Relaxed crystal structures

Ag2InF6 (P42/mnm), relaxed in r2SCAN:
{"group": "P4_2/mnm", "cell": {"a": 5.043, "c": 10.711}, "sites": [["Ag", "4e", 0, 0, 0.3343], ["In", "2a", 0, 0, 0], ["F", "4f", 0.2874, 0.2874, 0], ["F", "8j", 0.308, 0.308, 0.3498]]}

Ag2InF6 (P321), relaxed in r2SCAN:
{"group": "P321", "cell": {"a": 9.648, "c": 5.088}, "sites": [["In", "1a", 0, 0, 0], ["In", "2d", "1/3", "2/3", 0.4972], ["Ag", "3e", 0.3745, 0, 0], ["Ag", "3f", 0.7101, 0, 0.5], ["F", "6g", 0.1199, 0.9149, 0.7696], ["F", "6g", 0.3959, 0.524, 0.7205], ["F", "6g", 0.2584, 0.7954, 0.2674]]}
